Relaxed structures: F-43m BAs(110) on Fm-3m YN(100)

3 cells of BAs(110) on 4 of YN(100), with [001] along [001]; the film is strained by +2.2% and −3.6% in the plane and −0.1% along its normal. The learned potential PET-MAD placed the film on the substrate, for up to three pairs of terminations. DFT then relaxed up to 6 Å on each side of the interface, with the rest of the substrate held and the rest of the film rigid, and the same atoms of each slab alone.

The interface (42 As, 42 B, 40 N and 40 Y atoms), relaxed in r2SCAN+rVV10:
164
Lattice="3.4554 3.4554 0 -6.9108 6.9108 0 0 0 60.48" pbc="T T F"
Y -1.728 5.181 6.741
Y 1.728 5.181 6.741
Y -5.183 8.636 6.741
Y -1.728 8.636 6.741
N -0.005 3.452 6.778
N 3.451 3.452 6.778
N -3.46 6.907 6.778
N -0.005 6.907 6.778
N 1.723 1.727 9.105
Y -3.452 3.456 9.123
Y 0.003 3.456 9.123
N -1.733 5.182 9.105
N 1.723 5.182 9.105
Y -6.907 6.911 9.123
Y -3.452 6.911 9.123
N -1.733 8.638 9.105
N 0 0 11.576
Y -1.728 1.728 11.576
Y 1.728 1.728 11.576
N -3.455 3.455 11.576
N 0 3.455 11.576
Y -5.183 5.183 11.576
Y -1.728 5.183 11.576
N -3.455 6.911 11.576
Y 0 0 14.019
N -1.728 1.728 14.019
N 1.728 1.728 14.019
Y -3.455 3.455 14.019
Y 0 3.455 14.019
N -5.183 5.183 14.019
N -1.728 5.183 14.019
Y -3.455 6.911 14.019
N 0 0 16.462
Y -1.728 1.728 16.462
Y 1.728 1.728 16.462
N -3.455 3.455 16.462
N 0 3.455 16.462
Y -5.183 5.183 16.462
Y -1.728 5.183 16.462
N -3.455 6.911 16.462
Y 0 0 18.906
N -1.728 1.728 18.906
N 1.728 1.728 18.906
Y -3.455 3.455 18.906
Y 0 3.455 18.906
N -5.183 5.183 18.906
N -1.728 5.183 18.906
Y -3.455 6.911 18.906
N 0 0 21.349
Y -1.728 1.728 21.349
Y 1.728 1.728 21.349
N -3.455 3.455 21.349
N 0 3.455 21.349
Y -5.183 5.183 21.349
Y -1.728 5.183 21.349
N -3.455 6.911 21.349
Y 0 0 23.792
N -1.728 1.728 23.792
N 1.728 1.728 23.792
Y -3.455 3.455 23.792
Y 0 3.455 23.792
N -5.183 5.183 23.792
N -1.728 5.183 23.792
Y -3.455 6.911 23.792
Y -1.721 1.732 26.232
N -3.447 3.468 26.249
N 0.001 3.452 26.234
Y -5.178 5.185 26.245
Y -1.725 5.184 26.234
Y -5.179 8.639 26.237
N -6.895 6.917 26.256
N -3.458 6.907 26.266
N 1.702 5.157 28.537
N 1.756 1.77 28.568
Y 0.015 3.469 28.615
N -1.681 5.204 28.562
Y -3.445 6.912 28.645
N -1.754 8.604 28.561
Y -3.45 3.451 28.665
Y -6.908 6.912 28.668
As -2.847 5.029 31.519
As -5.179 7.373 31.524
As -0.497 2.797 31.598
B 1.394 2.369 32.019
B -0.938 4.687 32.016
B -3.286 6.924 32
As 0.111 5.731 33.347
As -2.213 7.993 33.334
B -1.344 1.956 33.351
As 2.437 3.413 33.35
B -3.654 4.277 33.361
B -5.929 6.553 33.36
B 1.543 2.532 35.041
As -0.48 2.818 35.025
B -0.764 4.839 35.042
As -2.79 5.124 35.032
As -5.082 7.417 35.031
B -3.064 7.143 35.052
B -1.33 1.967 36.721
As 2.402 3.395 36.721
B -3.634 4.271 36.721
As 0.099 5.699 36.721
B -5.937 6.575 36.721
As -2.205 8.002 36.721
B 1.55 2.543 38.409
As -0.477 2.819 38.409
B -0.754 4.847 38.409
As -2.781 5.123 38.409
B -3.058 7.151 38.409
As -5.084 7.426 38.409
B -1.33 1.967 40.098
As 2.402 3.395 40.097
B -3.634 4.271 40.098
As 0.099 5.699 40.097
B -5.937 6.575 40.098
As -2.205 8.002 40.097
B 1.55 2.543 41.786
As -0.477 2.819 41.786
B -0.754 4.847 41.786
As -2.781 5.123 41.786
B -3.058 7.151 41.786
As -5.084 7.426 41.786
B -1.33 1.967 43.474
As 2.402 3.395 43.474
B -3.634 4.271 43.474
As 0.099 5.699 43.474
B -5.937 6.575 43.474
As -2.205 8.002 43.474
B 1.55 2.543 45.162
As -0.477 2.819 45.162
B -0.754 4.847 45.162
As -2.781 5.123 45.162
B -3.058 7.151 45.162
As -5.084 7.426 45.162
B -1.33 1.967 46.851
As 2.402 3.395 46.85
B -3.634 4.271 46.851
As 0.099 5.699 46.85
B -5.937 6.575 46.851
As -2.205 8.002 46.85
B 1.55 2.543 48.539
As -0.477 2.819 48.539
B -0.754 4.847 48.539
As -2.781 5.123 48.539
B -3.058 7.151 48.539
As -5.084 7.426 48.539
B -1.332 1.965 50.209
As 2.399 3.393 50.225
B -3.636 4.268 50.209
As 0.095 5.697 50.225
B -5.939 6.572 50.209
As -2.209 8 50.225
B 1.549 2.542 51.922
As -0.458 2.841 51.909
B -0.755 4.846 51.922
As -2.762 5.144 51.909
B -3.058 7.149 51.922
As -5.065 7.448 51.909
B -1.526 1.775 53.201
B -3.83 4.078 53.201
B -6.133 6.382 53.201
As 2.351 3.348 53.743
As 0.047 5.651 53.743
As -2.256 7.955 53.743

The strained slab of F-43m BAs(110) alone (42 As and 42 B atoms), relaxed in r2SCAN+rVV10:
84
Lattice="3.4554 3.4554 0 -6.9108 6.9108 0 0 0 35.84" pbc="T T F"
As -0.512 2.767 6.804
As -2.815 5.07 6.804
As -5.119 7.375 6.805
B 1.366 2.342 7.347
B -0.937 4.645 7.347
B -3.241 6.948 7.348
B -1.31 1.967 8.634
As 2.443 3.417 8.638
B -3.614 4.271 8.634
As 0.139 5.721 8.638
B -5.917 6.575 8.635
As -2.165 8.024 8.638
B 1.565 2.538 10.337
As -0.457 2.82 10.319
B -0.738 4.842 10.337
As -2.761 5.123 10.319
B -3.042 7.145 10.337
As -5.064 7.427 10.319
B -1.307 1.969 12.012
As 2.425 3.397 12.011
B -3.611 4.273 12.012
As 0.122 5.7 12.011
B -5.914 6.576 12.012
As -2.182 8.004 12.011
B 1.572 2.545 13.7
As -0.454 2.821 13.7
B -0.731 4.849 13.7
As -2.758 5.125 13.7
B -3.035 7.152 13.7
As -5.061 7.428 13.7
B -1.307 1.969 15.388
As 2.425 3.397 15.388
B -3.611 4.273 15.388
As 0.122 5.7 15.388
B -5.914 6.576 15.388
As -2.182 8.004 15.388
B 1.572 2.545 17.076
As -0.454 2.821 17.076
B -0.731 4.849 17.076
As -2.758 5.125 17.076
B -3.035 7.152 17.076
As -5.061 7.428 17.076
B -1.307 1.969 18.765
As 2.425 3.397 18.764
B -3.611 4.273 18.765
As 0.122 5.7 18.764
B -5.914 6.576 18.765
As -2.182 8.004 18.764
B 1.572 2.545 20.453
As -0.454 2.821 20.453
B -0.731 4.849 20.453
As -2.758 5.125 20.453
B -3.035 7.152 20.453
As -5.061 7.428 20.453
B -1.307 1.969 22.141
As 2.425 3.397 22.141
B -3.611 4.273 22.141
As 0.122 5.7 22.141
B -5.914 6.576 22.141
As -2.182 8.004 22.141
B 1.572 2.545 23.83
As -0.454 2.821 23.829
B -0.731 4.849 23.83
As -2.758 5.125 23.829
B -3.035 7.152 23.83
As -5.061 7.428 23.829
B -1.309 1.966 25.5
As 2.421 3.395 25.515
B -3.613 4.27 25.5
As 0.118 5.698 25.515
B -5.917 6.574 25.5
As -2.186 8.002 25.515
B 1.572 2.544 27.213
As -0.435 2.842 27.2
B -0.732 4.848 27.213
As -2.739 5.146 27.2
B -3.036 7.151 27.213
As -5.042 7.45 27.2
B -1.503 1.776 28.492
B -3.807 4.08 28.492
B -6.11 6.383 28.492
As 2.374 3.349 29.033
As 0.07 5.653 29.033
As -2.233 7.957 29.033
